Relaxed structures: amorphous Ge26Se74

A learned potential made each cell by melting and quenching, and set its density. DFT then relaxed only the atoms.

A cell of the glass (Ge21Se60), relaxed in r2SCAN-D3:
81
Lattice="13.9032 0 0 0 13.9032 0 0 0 13.9032" pbc="T T T"
Se 9.912 6.875 0.027
Se 13.507 8.765 0.238
Ge 8.946 1.286 0.351
Se 2.85 13.469 0.35
Ge 1.847 1.532 1.231
Se 9.036 3.465 1.422
Se 3.468 3.257 1.523
Se 3.15 9.634 1.638
Se 5.984 6.795 1.703
Ge 2.057 5.182 1.822
Se 8.245 13.489 1.849
Se 6.021 0.162 2.277
Se 13.673 4.573 2.322
Ge 4.155 7.837 2.807
Se 13.626 11.512 2.817
Se 8.65 9.676 2.931
Se 0.62 1.228 3.266
Ge 7.159 7.889 3.427
Se 12.18 8.142 3.465
Se 2.664 6.319 3.802
Se 3.333 12.213 4.042
Ge 1.091 12.953 4.105
Se 10.073 0.777 4.42
Ge 9.994 8.377 4.379
Ge 6.327 0.783 4.545
Se 8.701 6.405 4.478
Se 0.135 4.21 4.596
Se 5.318 8.784 4.64
Ge 13.087 10.028 4.58
Se 8.181 2.213 4.781
Se 4.312 2.029 4.894
Se 11.598 1.901 5.727
Se 1.09 9.271 5.76
Se 12.856 5.929 5.891
Se 6.464 12.738 5.921
Se 11.434 11.073 5.971
Ge 4.106 12.765 6.215
Se 0.259 13.114 6.326
Se 10.25 9.143 6.588
Se 3.596 1.088 6.919
Ge 1.177 11.109 7.248
Se 2.914 4.318 7.451
Se 12.514 4.656 7.817
Se 3.435 11.263 7.94
Se 11.477 1.031 7.983
Se 9.349 0.041 8.195
Se 6.21 2.331 8.459
Se 5.956 6.15 8.829
Ge 4.715 4.155 8.967
Se 13.514 10.719 9.011
Se 8.374 3.204 9.121
Se 6.548 10.807 9.415
Se 0.449 1.748 9.525
Ge 1.672 3.821 9.45
Se 13.875 5.485 9.582
Se 6.248 13.141 9.559
Se 9.43 7.005 9.99
Se 2.037 0.176 10.226
Ge 7.728 5.39 10.17
Se 10.086 13.825 10.553
Se 3.486 3.811 10.976
Ge 9.202 1.985 11.21
Ge 0.392 10.454 11.244
Se 4.812 13.225 11.393
Se 10.62 3.831 11.702
Ge 7.196 10.514 11.673
Se 2.591 9.735 11.819
Se 12.923 8.604 11.883
Ge 8.895 8.026 12.106
Se 9.559 10.293 12.057
Se 6.557 8.322 12.261
Se 6.95 5.065 12.361
Se 7.317 1.604 12.548
Ge 1.234 13.884 12.506
Se 13.425 12.252 12.553
Se 6.136 12.133 13.029
Se 10.838 0.41 13.309
Se 0.376 2.031 13.325
Ge 9.13 4.72 13.339
Se 2.578 6.233 13.635
Ge 1.958 8.538 13.824

A cell of the glass (Ge21Se59), relaxed in r2SCAN-D3:
80
Lattice="13.8428 0 0 0 13.8428 0 0 0 13.8428" pbc="T T T"
Se 12.563 0.779 0.061
Se 12.522 7.255 0.05
Se 5.892 3.643 0.722
Se 9.79 4.426 0.688
Se 2.32 2.128 1.077
Ge 8.712 12.561 1.122
Se 2.673 12.773 1.137
Ge 6.454 1.397 1.246
Se 8.809 1.09 1.309
Se 6.998 7.059 1.373
Se 9.087 8.107 1.508
Ge 1.822 4.413 1.613
Ge 0.038 1.873 1.679
Ge 7.691 4.807 1.732
Se 6.665 11.67 1.939
Se 13.335 4.173 1.955
Se 0.265 10.404 2.223
Se 10.593 11.65 2.229
Ge 2.016 11.695 3.15
Se 12.018 7.795 3.29
Se 0.493 8.296 3.25
Se 5.708 0.704 3.444
Se 13.363 0.478 3.611
Se 4.572 6.166 3.594
Se 2.403 5.275 3.764
Se 7.959 4.168 4.008
Se 3.676 10.239 4.01
Se 4.285 2.406 4.135
Se 8.197 10.048 4.495
Ge 9.841 11.775 4.512
Se 1.567 13.657 4.493
Ge 5.674 4.283 4.611
Se 9.002 0.017 5.089
Se 11.303 4.339 5.094
Ge 11.909 6.647 5.383
Se 11.759 11.016 5.724
Se 13.258 3.383 6.02
Se 0.212 6.758 6.405
Ge 3.748 10.641 6.364
Se 6.14 8.162 6.499
Ge 7.251 10.294 6.629
Se 10.077 7.367 6.707
Se 5.723 4.888 6.973
Se 5.624 11.979 6.956
Se 1.769 11.637 7.216
Se 9.199 2.914 7.328
Ge 10.752 9.57 7.326
Ge 9.926 0.448 7.391
Se 4.039 8.558 7.464
Se 13.577 4.884 7.763
Se 5.264 2.856 8.082
Se 8.853 10.537 8.383
Se 12.714 9.433 8.68
Ge 7.678 2.182 8.863
Se 12.648 13.18 8.897
Se 7.984 13.766 9.029
Se 2.051 10.797 9.445
Se 2.573 6.004 9.976
Se 4.878 6.218 10.332
Ge 5.324 3.905 10.364
Ge 0.37 12.187 10.422
Se 11.709 0.694 10.566
Se 7.522 3.396 10.946
Ge 12.158 9.275 10.977
Se 1.644 0.14 11.323
Se 13.757 3.797 11.579
Se 9.389 6.976 11.586
Se 13.079 7.183 11.622
Se 3.715 2.814 11.694
Se 9.892 9.265 11.703
Ge 13.593 1.422 11.852
Ge 2.14 4.582 11.851
Se 7.047 10.872 12.115
Se 13.179 11.041 12.215
Se 8.794 12.366 12.563
Se 5.464 0.404 13.155
Se 3.454 10.969 13.689
Ge 5.619 11.952 13.669
Se 2.524 5.929 13.786
Ge 10.189 6.666 13.8

A cell of the glass (Ge21Se60), relaxed in r2SCAN-D3:
81
Lattice="13.9032 0 0 0 13.9032 0 0 0 13.9032" pbc="T T T"
Ge 3.459 2.729 0.309
Se 1.105 2.898 0.466
Se 9.86 2.198 1.034
Ge 1.389 0.627 1.221
Se 3.748 0.656 1.438
Se 4.828 4.319 1.509
Se 10.296 12.55 1.806
Se 11.783 3.09 1.909
Se 6.483 8.597 2.332
Se 6.822 10.994 2.372
Se 7.03 0.259 2.591
Se 8.892 5.722 2.597
Se 9.243 0.591 2.817
Se 3.305 10.454 3.042
Se 0.086 0.133 3.136
Se 13.688 10.146 3.1
Ge 11.068 4.972 3.212
Se 12.852 6.487 3.154
Se 10.198 9.038 3.231
Ge 9.04 11.107 3.227
Se 3.358 6.708 3.782
Ge 4.672 8.705 3.847
Ge 1.606 9.896 4.542
Ge 11.942 9.827 4.656
Se 3.615 0.162 4.815
Ge 1.4 1.01 4.889
Se 1.353 3.396 4.909
Ge 8.589 5.565 4.94
Se 1.83 7.583 5.394
Se 6.674 4.283 5.499
Se 10.63 4.471 5.494
Se 9.1 11.9 5.475
Ge 13.308 6.297 5.574
Se 11.436 11.979 5.58
Se 8.361 7.686 5.951
Se 4.999 9.099 6.178
Se 5.657 11.331 6.213
Se 6.687 0.541 6.276
Se 12.562 8.493 6.477
Se 1.575 11.117 6.59
Ge 3.558 12.462 6.556
Se 0.167 0.334 6.783
Se 8.727 1.44 7.021
Se 2.161 3.583 7.103
Ge 7.547 3.451 7.557
Ge 0.365 2.326 8.041
Ge 7.475 6.871 7.982
Se 12.183 3.466 8.21
Se 5.178 6.229 8.195
Ge 5.815 0.61 8.501
Se 8.846 5.047 8.733
Se 3.645 13.539 8.713
Se 5.654 2.933 8.899
Se 3.452 9.488 9.312
Se 7.429 8.725 9.439
Ge 5.198 7.972 9.815
Ge 0.525 7.819 9.996
Ge 12.145 2.249 10.235
Se 7.166 13.484 10.249
Se 10.871 0.25 10.347
Se 0.52 1.557 10.292
Se 11.735 7.326 10.344
Se 0.99 5.427 10.844
Se 8.732 1.138 10.999
Se 9.583 10.98 11.639
Ge 12.767 5.558 11.684
Ge 3.136 9.377 11.678
Se 4.231 2.614 11.974
Se 11.434 3.624 12.005
Se 4.639 7.54 12.079
Se 0.881 9.071 12.131
Se 2.321 12.808 12.054
Ge 11.123 8.126 12.562
Se 6.41 2.5 12.85
Se 8.793 7.707 12.84
Se 11.559 10.453 12.808
Se 3.953 11.316 12.812
Se 8.081 9.957 13.073
Se 6.457 4.647 13.729
Se 0.616 12.807 13.658
Se 12.423 6.608 13.808

A cell of the glass (Ge21Se60), relaxed in r2SCAN-D3:
81
Lattice="13.9032 0 0 0 13.9032 0 0 0 13.9032" pbc="T T T"
Se 6.693 6.439 0.218
Se 0.534 0.725 0.298
Se 13.051 5.331 0.418
Se 3.619 4.08 0.459
Se 13.601 10.715 0.835
Se 10.414 8.124 1.036
Ge 11.496 3.718 1.106
Se 4.249 0.228 1.188
Se 9.504 4.723 1.933
Se 10.897 13.488 1.867
Ge 4.011 2.31 2.002
Se 2.972 8.138 2.081
Se 6.074 11.353 2.325
Ge 0.463 1.147 2.607
Ge 12.511 11.909 2.571
Se 0.937 7.678 3.109
Se 6.531 9.198 3.14
Se 12.349 2.621 3.151
Se 5.989 2.957 3.209
Se 1.502 5.321 3.346
Se 5.783 5.283 3.298
Se 2.198 2.319 3.682
Se 11.363 10.224 3.744
Ge 4.295 8.86 3.941
Se 0.229 13.058 3.878
Se 6.484 12.76 4.167
Se 11.828 6.24 4.277
Ge 13.457 4.542 4.402
Se 3.352 10.9 4.753
Se 9.918 11.586 5.093
Ge 5.176 5.507 5.572
Se 8.386 1.674 5.793
Se 5.315 11.524 5.835
Se 4.166 7.592 5.96
Se 13.881 3.206 6.319
Se 3.527 4.041 6.422
Se 9.71 8.285 6.529
Ge 11.363 6.641 6.602
Se 4.771 2.07 6.682
Se 13.231 10.137 6.868
Ge 10.849 10.362 6.902
Se 7.026 5.267 7.07
Se 12.512 13.865 7.116
Ge 6.929 2.926 7.226
Se 2.156 13.027 7.542
Se 10.542 4.703 7.671
Se 13.42 6.851 7.743
Se 8.377 12.42 7.782
Ge 9.089 0.817 7.88
Ge 12.875 4.543 8.029
Se 11.257 1.202 8.677
Se 3.977 9.849 8.721
Ge 0.108 12.902 8.674
Se 10.05 11.272 8.958
Se 13.517 10.598 9.152
Ge 3.563 12.132 9.245
Se 5.489 13.53 9.189
Se 7.845 2.215 9.325
Se 1.259 2.278 9.827
Se 4.177 1.449 9.866
Se 13.486 3.889 10.21
Se 6.813 8.086 10.618
Se 0.309 0.282 10.686
Se 5.363 4.448 10.86
Ge 4.757 9.234 10.881
Se 2.78 12.034 11.521
Se 9.8 5.399 12.004
Ge 5.664 6.506 11.971
Se 12.58 8.218 12.026
Se 11.65 12.815 11.964
Se 3.547 7.57 12.082
Se 4.16 1.005 12.248
Se 4.871 11.199 12.2
Ge 5.138 3.083 12.808
Se 10.171 11.263 12.879
Se 10.988 2.27 13.2
Ge 11.344 6.658 13.318
Se 7.391 2.588 13.433
Ge 11.719 9.674 13.708
Ge 8.293 4.737 13.766
Ge 12.091 0.312 13.88

A cell of the glass (Ge21Se60), relaxed in r2SCAN-D3:
81
Lattice="13.9032 0 0 0 13.9032 0 0 0 13.9032" pbc="T T T"
Ge 2.293 13.817 0.096
Se 6.644 4.779 0.386
Se 4.537 0.426 0.692
Se 1.806 3.225 0.881
Se 2.197 11.623 1.005
Se 0.583 1.232 1.129
Ge 4.558 11.967 1.12
Se 12.519 5.659 1.162
Se 3.267 8.322 1.254
Se 11.529 13.214 1.611
Se 7.877 0.808 1.746
Se 0.982 8.476 1.83
Se 9.023 10.839 1.867
Se 6.503 7.995 2.126
Se 0.534 6.263 2.408
Ge 9.343 13.142 2.577
Se 10.846 5.506 2.737
Se 4.495 5.041 2.945
Se 10.326 7.836 2.984
Ge 7.198 10.048 3.14
Se 5.444 11.654 3.327
Se 13.122 3.077 3.98
Ge 5.748 6.785 4.033
Se 2.888 1.728 4.093
Se 6.693 1.913 4.304
Ge 3.882 3.77 4.849
Ge 9.136 7.659 5.025
Se 9.506 13.034 4.957
Ge 0.855 1.902 5.238
Se 7.581 5.859 5.206
Se 4.078 8.129 5.161
Se 7.93 9.682 5.408
Se 2.611 11.344 5.369
Ge 8.406 1.058 5.732
Se 9.553 3.152 5.727
Se 2.3 5.243 5.909
Se 12.657 6.606 5.905
Ge 12.751 4.221 6.026
Se 5.664 3.161 6.221
Se 13.781 0.067 6.304
Ge 4.738 11.994 6.467
Se 10.617 7.184 6.919
Se 1.057 3.586 7.101
Ge 1.752 12.65 7.08
Se 11.224 3.073 7.395
Ge 4.236 7.963 7.549
Se 7.294 0.649 7.799
Se 10.655 11.218 7.91
Se 3.644 13.758 7.861
Se 5.7 6.192 8.252
Se 2.067 7.696 8.449
Se 4.674 10.157 8.573
Se 0.648 11.347 8.762
Se 11.03 13.322 8.868
Se 4.142 4.792 9.235
Ge 2.403 9.866 9.372
Se 8.632 8.284 9.496
Ge 8.8 13.843 9.542
Ge 9.622 10.4 9.879
Se 10.397 5.001 10.106
Se 12.699 4.843 10.282
Se 7.816 11.835 10.385
Ge 10.123 7.172 11.042
Se 12.194 8.318 11.006
Se 2.635 2.149 11.13
Se 8.84 1.5 11.276
Ge 4.113 5.565 11.529
Se 5.243 7.629 11.631
Se 1.87 13.875 11.636
Se 2.041 10.063 11.721
Se 11.093 10.27 11.75
Se 12.854 3.254 12.094
Se 1.805 5.848 12.06
Ge 1.271 3.575 12.5
Se 5.24 3.796 12.688
Ge 3.861 9.084 12.933
Ge 8.586 13.643 13.135
Se 9.264 7.242 13.265
Se 5.627 10.671 13.343
Se 10.938 0.253 13.409
Se 8.82 4.944 13.498

A cell of the glass (Ge21Se60), relaxed in r2SCAN-D3:
81
Lattice="13.9032 0 0 0 13.9032 0 0 0 13.9032" pbc="T T T"
Se 11.923 6.622 0.13
Se 11.339 10.561 0.071
Ge 13.439 0.906 0.208
Ge 13.634 10.872 0.414
Se 0.993 12.877 0.447
Se 11.25 0.301 0.943
Ge 1.558 4.252 1.101
Se 8.077 7.026 1.242
Se 3.926 4.043 1.332
Ge 10.255 6.149 1.768
Se 0.18 2.472 1.908
Se 9.77 3.801 1.874
Ge 13.12 7.327 2.048
Se 5.592 9.722 1.979
Se 1.345 6.281 2.324
Se 0.006 9.626 2.406
Se 6.917 11.606 2.435
Se 3.728 0.453 2.954
Ge 4.171 2.755 3.311
Se 11.453 6.885 3.697
Se 3.973 9.833 3.655
Se 6.393 3.065 4.088
Se 4.969 6.317 4.079
Se 0.222 13.544 4.249
Ge 2.226 0.878 4.74
Ge 7.535 11.094 4.691
Se 2.417 3.264 4.814
Se 9.652 12.169 4.812
Se 10.165 1.901 5.016
Ge 5.223 8.409 5.081
Se 7.588 8.797 5.186
Ge 6.349 5.02 5.515
Se 6.465 0.353 5.613
Ge 8.817 0.185 5.944
Se 8.541 5.525 5.865
Se 0.17 12.18 6.184
Se 2.475 11.844 6.348
Se 13.558 2.696 6.416
Se 6.221 12.032 6.419
Se 3.012 0.162 6.858
Ge 11.26 2.49 7.023
Se 1.324 6.018 7.031
Se 11.826 7.825 7.17
Se 4.114 8.695 7.183
Se 5.106 4.753 7.612
Se 11.03 9.977 7.61
Se 10.523 4.581 7.895
Ge 3.566 6.522 7.92
Ge 0.347 4.066 8.196
Se 8.987 0.23 8.315
Se 11.29 0.581 8.424
Se 0.868 9.709 8.775
Ge 13.616 7.387 8.903
Se 2.164 3.124 9.458
Se 12.34 4.508 9.544
Se 8.351 7.655 9.589
Ge 10.041 9.352 9.656
Se 5.73 2.245 9.89
Se 2.414 12.375 10.096
Se 3.284 6.75 10.324
Se 6.042 0.009 10.51
Ge 13.388 10.058 10.586
Se 12.749 12.295 10.816
Se 7.269 3.686 10.907
Se 4.388 8.707 10.942
Se 8.966 11.088 10.913
Se 11.778 8.348 10.98
Ge 2.927 10.535 11.508
Ge 3.927 13.506 11.564
Ge 1.475 2.71 11.7
Se 8.927 6.766 11.65
Se 13.233 1.706 11.883
Ge 10.808 11.939 12.116
Se 0.913 9.482 12.554
Se 1.349 4.845 12.727
Se 10.085 0.195 12.836
Se 3.266 1.565 12.776
Se 4.359 11.662 13.034
Se 6.948 3.764 13.232
Se 8.412 8.435 13.353
Se 9.346 3.507 13.53
